Relaxed structures from a DFT study of the etch step HCl(g) → Cl (on 1 Hf) + H (on 1 O) (HCl splitting its H-Cl bond, starting over Hf and O) on amorphous HfO2 with 6.7 OH per nm²

They can include metastable forms and reference structures, such as a clean host or a free molecule. Learned potentials proposed many of the starting structures, and made any amorphous part.

A slab (ClH15Hf28O63), relaxed in r2SCAN+rVV10 with the first 49 atoms held:
107
Lattice="11.0452 0 0 -0.3012 10.8186 0 0 0 27.5" pbc="T T F"
H 3.936 6.808 6
O 4.147 7.473 6.655
H 0.503 1.544 7.021
H 2.618 3.776 7.005
O 1.034 0.885 7.479
O 1.971 3.436 7.627
H 6.892 8.544 7.691
O 1.544 9.102 7.869
O 9.528 8.735 8.066
Hf 3.057 7.979 8.209
H 4.377 10.627 8.22
O 2.018 6.307 8.3
O 4.565 9.685 8.312
O 6.901 8.257 8.61
Hf -0.088 9.996 8.559
O 10.165 4.413 8.75
Hf 2.333 1.742 8.914
O 4.261 1.958 8.916
Hf 1.026 4.792 8.981
H 6.879 6.044 8.958
O 9.872 0.572 9.287
O 6.962 5.309 9.578
O 7.571 2.533 9.751
Hf 8.725 8.243 9.782
O 1.72 0.124 9.932
Hf 5.617 9.168 10.042
O 1.548 3.061 10.13
Hf 8.717 4.309 10.109
O 3.958 7.954 10.117
Hf 5.618 2.347 10.356
O 9.403 6.454 10.389
O 10.53 9.066 10.431
O 5.564 0.263 10.567
Hf 8.797 1.012 10.78
O 7.66 9.826 10.836
O 0.983 5.385 10.872
O 5.046 4.194 10.951
O 6.887 7.56 10.973
O 9.74 2.813 11.215
Hf 6.206 5.764 11.69
O 1.466 8.172 11.661
Hf 0.733 10.249 11.7
Hf -0.152 6.857 11.828
Hf 0.517 3.438 11.92
O 7.726 4.499 11.956
O 4.279 2.079 12.061
O 6.846 1.814 12.203
Hf 3.387 7.977 12.179
O 5.192 9.052 12.168
O 9.954 0.163 12.265
O 0.978 1.478 12.339
O 4.172 6.113 12.327
O 2.795 10.179 12.548
Hf 5.153 0.3 12.636
O 10.299 5.036 12.59
Hf 7.385 8.699 12.745
Hf 4.023 4.004 12.766
O 9.406 8.084 12.795
O 2.086 3.875 13.163
O 6.724 6.891 13.468
O 6.69 10.457 13.491
Hf 7.479 3.125 13.61
O 5.772 4.243 13.603
O 0.448 9.903 13.729
O 0.373 6.871 13.926
Hf 10.789 1.065 13.991
O -0.074 3.159 14.23
O 3.012 8.11 14.239
O 8.86 1.728 14.263
O 4.43 0.154 14.531
Hf 10.228 5.139 14.572
O 8.28 4.723 14.78
Hf 10.163 8.602 14.754
O 7.955 8.758 14.83
Hf 2.25 10.087 14.762
H 5.789 4.862 14.912
O 3.206 5.204 15.017
Hf 7.913 0.13 15.143
O 1.571 1.227 15.066
O 6.563 1.866 15.089
Hf 1.867 3.331 15.169
O 3.9 2.857 15.294
Hf 7.395 6.693 15.374
Hf 1.931 6.798 15.38
O 9.631 10.521 15.393
O 9.467 6.841 15.684
O 0.751 5.054 15.812
O 5.876 5.309 15.829
O 0.99 8.621 15.86
Hf 4.93 1.33 16.089
O 3.113 10.685 16.707
O 6.241 10.698 16.701
Hf 4.192 4.684 16.813
O 6.57 7.693 16.894
H 6.143 9.764 16.976
O 2.359 3.59 17.247
H 9.482 6.189 17.218
O 2.949 6.459 17.177
H 6.021 7.188 17.514
H 2.517 10.732 17.459
O 5.059 2.818 17.603
H 1.68 4.134 17.663
H 3.152 6.931 17.988
Cl 9.205 5.423 18.275
H 5.539 2.846 18.432
O 4.957 5.565 18.46
H 5.76 5.291 18.907

A slab (ClH15Hf28O63), relaxed in r2SCAN+rVV10 with the first 49 atoms held:
107
Lattice="11.0452 0 0 -0.3012 10.8186 0 0 0 27.5" pbc="T T F"
H 3.936 6.808 6
O 4.147 7.473 6.655
H 0.503 1.544 7.021
H 2.618 3.776 7.005
O 1.034 0.885 7.479
O 1.971 3.436 7.627
H 6.892 8.544 7.691
O 1.544 9.102 7.869
O 9.528 8.735 8.066
Hf 3.057 7.979 8.209
H 4.377 10.627 8.22
O 2.018 6.307 8.3
O 4.565 9.685 8.312
O 6.901 8.257 8.61
Hf -0.088 9.996 8.559
O 10.165 4.413 8.75
Hf 2.333 1.742 8.914
O 4.261 1.958 8.916
Hf 1.026 4.792 8.981
H 6.879 6.044 8.958
O 9.872 0.572 9.287
O 6.962 5.309 9.578
O 7.571 2.533 9.751
Hf 8.725 8.243 9.782
O 1.72 0.124 9.932
Hf 5.617 9.168 10.042
O 1.548 3.061 10.13
Hf 8.717 4.309 10.109
O 3.958 7.954 10.117
Hf 5.618 2.347 10.356
O 9.403 6.454 10.389
O 10.53 9.066 10.431
O 5.564 0.263 10.567
Hf 8.797 1.012 10.78
O 7.66 9.826 10.836
O 0.983 5.385 10.872
O 5.046 4.194 10.951
O 6.887 7.56 10.973
O 9.74 2.813 11.215
Hf 6.206 5.764 11.69
O 1.466 8.172 11.661
Hf 0.733 10.249 11.7
Hf -0.152 6.857 11.828
Hf 0.517 3.438 11.92
O 7.726 4.499 11.956
O 4.279 2.079 12.061
O 6.846 1.814 12.203
Hf 3.387 7.977 12.179
O 5.192 9.052 12.168
O 9.964 0.174 12.26
O 0.991 1.487 12.345
O 4.174 6.12 12.337
Hf 5.157 0.298 12.635
O 10.285 5.039 12.584
O 2.789 10.19 12.551
Hf 4.031 3.976 12.802
O 9.407 8.097 12.813
Hf 7.379 8.681 12.755
O 2.073 3.958 13.151
O 6.75 6.882 13.466
O 6.707 10.455 13.487
Hf 7.477 3.144 13.589
O 5.797 4.296 13.592
O 0.445 9.916 13.727
O 0.385 6.865 13.916
Hf 10.786 1.073 13.987
O -0.067 3.164 14.205
O 3.005 8.12 14.244
O 8.858 1.748 14.276
O 4.468 0.079 14.536
Hf 10.251 5.14 14.565
O 8.295 4.737 14.82
Hf 10.166 8.624 14.751
Hf 2.251 10.089 14.761
H 5.699 5.023 14.863
O 7.923 8.737 14.88
O 6.542 1.883 15.03
O 3.879 2.826 15.001
Hf 7.894 0.155 15.141
O 1.551 1.236 15.076
Hf 1.877 3.339 15.133
O 3.212 5.249 15.059
Hf 7.469 6.658 15.396
Hf 1.918 6.806 15.376
O 9.607 10.528 15.38
O 9.529 6.841 15.68
O 0.753 5.035 15.815
O 5.806 5.463 15.778
O 0.981 8.644 15.848
Hf 4.876 1.415 16
O 6.526 0.019 16.729
O 3.098 10.768 16.698
Hf 4.2 4.826 16.879
H 6.054 9.984 17.146
O 2.446 3.563 17.198
O 2.873 6.521 17.216
H 9.975 6.794 17.236
O 7.038 7.303 17.255
H 2.779 0.073 17.422
O 5.063 2.915 17.474
H 1.737 4.048 17.639
H 7.741 7.611 17.836
H 2.924 7.015 18.037
H 5.679 3.037 18.201
H 5.774 6.25 18.323
O 5.096 5.563 18.445
Cl 10.256 6.846 18.543

A slab (ClH15Hf28O63), relaxed in r2SCAN+rVV10 with the first 49 atoms held:
107
Lattice="11.0452 0 0 -0.3012 10.8186 0 0 0 27.5" pbc="T T F"
H 3.936 6.808 6
O 4.147 7.473 6.655
H 0.503 1.544 7.021
H 2.618 3.776 7.005
O 1.034 0.885 7.479
O 1.971 3.436 7.627
H 6.892 8.544 7.691
O 1.544 9.102 7.869
O 9.528 8.735 8.066
Hf 3.057 7.979 8.209
H 4.377 10.627 8.22
O 2.018 6.307 8.3
O 4.565 9.685 8.312
O 6.901 8.257 8.61
Hf -0.088 9.996 8.559
O 10.165 4.413 8.75
Hf 2.333 1.742 8.914
O 4.261 1.958 8.916
Hf 1.026 4.792 8.981
H 6.879 6.044 8.958
O 9.872 0.572 9.287
O 6.962 5.309 9.578
O 7.571 2.533 9.751
Hf 8.725 8.243 9.782
O 1.72 0.124 9.932
Hf 5.617 9.168 10.042
O 1.548 3.061 10.13
Hf 8.717 4.309 10.109
O 3.958 7.954 10.117
Hf 5.618 2.347 10.356
O 9.403 6.454 10.389
O 10.53 9.066 10.431
O 5.564 0.263 10.567
Hf 8.797 1.012 10.78
O 7.66 9.826 10.836
O 0.983 5.385 10.872
O 5.046 4.194 10.951
O 6.887 7.56 10.973
O 9.74 2.813 11.215
Hf 6.206 5.764 11.69
O 1.466 8.172 11.661
Hf 0.733 10.249 11.7
Hf -0.152 6.857 11.828
Hf 0.517 3.438 11.92
O 7.726 4.499 11.956
O 4.279 2.079 12.061
O 6.846 1.814 12.203
Hf 3.387 7.977 12.179
O 5.192 9.052 12.168
O 9.981 0.185 12.25
O 1.006 1.502 12.341
O 4.194 6.133 12.348
O 2.801 10.196 12.543
Hf 5.127 0.28 12.633
O 10.273 5.055 12.621
Hf 4.041 3.959 12.822
O 9.425 8.14 12.787
Hf 7.389 8.691 12.762
O 2.075 3.999 13.136
Hf 7.468 3.106 13.53
O 6.834 6.892 13.531
O 6.684 10.471 13.484
O 5.827 4.335 13.567
O 0.463 9.943 13.728
O 0.409 6.891 13.916
Hf 10.793 1.092 13.987
O 8.861 1.754 14.231
O -0.053 3.18 14.211
O 3.015 8.152 14.249
O 4.459 0.127 14.541
Hf 10.279 5.21 14.602
Hf 10.158 8.656 14.74
H 5.748 5.076 14.789
Hf 2.254 10.128 14.778
O 3.886 2.841 14.889
O 7.953 8.846 14.867
O 6.55 1.938 15.021
O 8.322 4.547 14.954
Hf 7.893 0.183 15.135
O 1.562 1.26 15.074
Hf 1.886 3.355 15.107
O 3.206 5.282 15.06
Hf 1.924 6.862 15.377
O 9.628 10.574 15.388
O 9.436 6.881 15.519
Hf 7.361 6.898 15.57
O 5.802 5.519 15.715
O 0.77 5.058 15.813
H 8.157 4.385 15.918
O 0.985 8.68 15.857
Hf 4.885 1.469 15.994
O 3.396 0.025 16.706
O 6.493 0.042 16.672
Hf 4.22 4.923 16.828
O 6.353 8.061 16.838
H 6.06 9.921 16.936
O 2.576 3.513 17.145
O 2.827 6.552 17.227
H 2.778 0.148 17.432
O 5.228 3.088 17.374
H 5.837 7.566 17.497
H 6.126 3.268 17.687
H 1.897 3.847 17.742
Cl 8.015 5.349 17.723
H 3.022 7.07 18.011
O 4.958 5.906 18.399
H 5.851 5.669 18.685

A slab (ClH15Hf28O63), relaxed in r2SCAN+rVV10 with the first 49 atoms held:
107
Lattice="11.0452 0 0 -0.3012 10.8186 0 0 0 27.5" pbc="T T F"
H 3.936 6.808 6
O 4.147 7.473 6.655
H 0.503 1.544 7.021
H 2.618 3.776 7.005
O 1.034 0.885 7.479
O 1.971 3.436 7.627
H 6.892 8.544 7.691
O 1.544 9.102 7.869
O 9.528 8.735 8.066
Hf 3.057 7.979 8.209
H 4.377 10.627 8.22
O 2.018 6.307 8.3
O 4.565 9.685 8.312
O 6.901 8.257 8.61
Hf -0.088 9.996 8.559
O 10.165 4.413 8.75
Hf 2.333 1.742 8.914
O 4.261 1.958 8.916
Hf 1.026 4.792 8.981
H 6.879 6.044 8.958
O 9.872 0.572 9.287
O 6.962 5.309 9.578
O 7.571 2.533 9.751
Hf 8.725 8.243 9.782
O 1.72 0.124 9.932
Hf 5.617 9.168 10.042
O 1.548 3.061 10.13
Hf 8.717 4.309 10.109
O 3.958 7.954 10.117
Hf 5.618 2.347 10.356
O 9.403 6.454 10.389
O 10.53 9.066 10.431
O 5.564 0.263 10.567
Hf 8.797 1.012 10.78
O 7.66 9.826 10.836
O 0.983 5.385 10.872
O 5.046 4.194 10.951
O 6.887 7.56 10.973
O 9.74 2.813 11.215
Hf 6.206 5.764 11.69
O 1.466 8.172 11.661
Hf 0.733 10.249 11.7
Hf -0.152 6.857 11.828
Hf 0.517 3.438 11.92
O 7.726 4.499 11.956
O 4.279 2.079 12.061
O 6.846 1.814 12.203
Hf 3.387 7.977 12.179
O 5.192 9.052 12.168
O 9.96 0.157 12.259
O 0.985 1.471 12.326
O 4.181 6.12 12.337
O 2.809 10.181 12.541
Hf 5.188 0.32 12.625
O 10.312 5.056 12.604
O 9.385 8.089 12.742
Hf 7.361 8.708 12.725
Hf 4.037 3.999 12.768
O 2.106 3.864 13.147
O 6.735 6.88 13.46
O 6.702 10.474 13.466
Hf 7.496 3.134 13.617
O 5.778 4.248 13.622
O 0.457 9.885 13.72
Hf 10.8 1.064 13.984
O 0.364 6.925 13.993
O 8.875 1.733 14.238
O -0.06 3.15 14.194
O 2.9 8.108 14.274
O 4.46 0.172 14.505
Hf 10.227 5.181 14.587
Hf 10.076 8.59 14.67
Hf 2.303 10.137 14.691
O 8.29 4.696 14.779
O 7.954 8.783 14.78
H 5.844 4.807 14.973
O 3.187 5.175 15.047
Hf 7.924 0.145 15.124
O 1.587 1.219 15.051
O 6.589 1.872 15.09
Hf 1.879 3.318 15.154
O 3.923 2.837 15.312
Hf 7.37 6.699 15.356
O 9.63 10.522 15.379
Hf 1.982 6.712 15.551
O 9.401 6.864 15.616
O 0.762 4.999 15.77
O 5.942 5.243 15.897
O 0.938 8.806 15.909
Hf 4.975 1.3 16.111
O 6.244 10.64 16.648
O 6.327 7.816 16.659
O 3.143 10.658 16.674
Hf 4.253 4.574 16.843
H 6.141 9.672 16.824
H 5.468 7.455 16.928
H 0.839 8.758 16.877
O 3.608 6.663 16.971
O 2.361 3.603 17.236
H 2.565 10.742 17.438
O 5.107 2.689 17.625
H 1.715 4.135 17.719
H 3.289 6.953 17.836
Cl 0.975 6.916 18.019
H 5.369 2.892 18.528
O 4.744 4.949 18.732
H 4.706 5.75 19.253

A slab (ClH15Hf28O63), relaxed in r2SCAN+rVV10 with the first 49 atoms held:
107
Lattice="11.0452 0 0 -0.3012 10.8186 0 0 0 27.5" pbc="T T F"
H 3.936 6.808 6
O 4.147 7.473 6.655
H 0.503 1.544 7.021
H 2.618 3.776 7.005
O 1.034 0.885 7.479
O 1.971 3.436 7.627
H 6.892 8.544 7.691
O 1.544 9.102 7.869
O 9.528 8.735 8.066
Hf 3.057 7.979 8.209
H 4.377 10.627 8.22
O 2.018 6.307 8.3
O 4.565 9.685 8.312
O 6.901 8.257 8.61
Hf -0.088 9.996 8.559
O 10.165 4.413 8.75
Hf 2.333 1.742 8.914
O 4.261 1.958 8.916
Hf 1.026 4.792 8.981
H 6.879 6.044 8.958
O 9.872 0.572 9.287
O 6.962 5.309 9.578
O 7.571 2.533 9.751
Hf 8.725 8.243 9.782
O 1.72 0.124 9.932
Hf 5.617 9.168 10.042
O 1.548 3.061 10.13
Hf 8.717 4.309 10.109
O 3.958 7.954 10.117
Hf 5.618 2.347 10.356
O 9.403 6.454 10.389
O 10.53 9.066 10.431
O 5.564 0.263 10.567
Hf 8.797 1.012 10.78
O 7.66 9.826 10.836
O 0.983 5.385 10.872
O 5.046 4.194 10.951
O 6.887 7.56 10.973
O 9.74 2.813 11.215
Hf 6.206 5.764 11.69
O 1.466 8.172 11.661
Hf 0.733 10.249 11.7
Hf -0.152 6.857 11.828
Hf 0.517 3.438 11.92
O 7.726 4.499 11.956
O 4.279 2.079 12.061
O 6.846 1.814 12.203
Hf 3.387 7.977 12.179
O 5.192 9.052 12.168
O 9.917 0.165 12.267
O 0.981 1.469 12.315
O 4.158 6.13 12.379
O 2.787 10.195 12.528
Hf 5.175 0.302 12.629
O 10.323 5.108 12.681
Hf 7.416 8.724 12.742
Hf 4.034 3.927 12.786
O 9.466 8.075 12.832
O 2.082 4.006 13.165
O 6.758 6.934 13.456
O 6.674 10.467 13.508
Hf 7.459 3.16 13.603
O 5.806 4.376 13.552
O 0.415 9.916 13.702
Hf 10.729 1.056 13.96
O -0.062 3.145 14.067
O 0.467 6.826 14.23
O 8.829 1.759 14.283
O 3.053 8.215 14.291
O 4.405 0.304 14.486
Hf 10.199 5.146 14.687
Hf 2.25 10.201 14.699
O 3.908 3.036 14.82
O 8.273 4.729 14.796
Hf 10.165 8.625 14.806
O 7.976 8.813 14.813
H 5.765 4.939 14.881
O 1.545 1.223 15.025
O 6.504 1.962 15.039
Hf 1.81 3.253 15.093
Hf 7.851 0.192 15.168
Hf 7.376 6.798 15.373
O 9.592 10.568 15.399
O 2.597 5.187 15.551
Hf 2.019 7.16 15.648
O 9.406 6.858 15.662
O 5.783 5.432 15.79
O 0.999 8.911 15.885
Hf 4.772 1.571 16.015
O 0.23 4.199 16.231
O 6.411 0.094 16.676
O 3.136 10.785 16.653
Hf 4.14 4.809 16.828
O 6.448 7.848 16.777
O 2.911 2.923 17.023
H 0.458 4.808 16.973
O 3.753 6.996 16.952
H 5.531 7.591 16.974
H 5.944 10.011 17.005
H 6.383 3.321 17.196
O 5.448 3.125 17.316
H 2.527 10.767 17.397
H 2.482 2.792 17.875
Cl 0.866 6.596 17.866
H 3.531 7.131 17.883
O 4.027 5.136 18.76
H 4.401 4.541 19.412
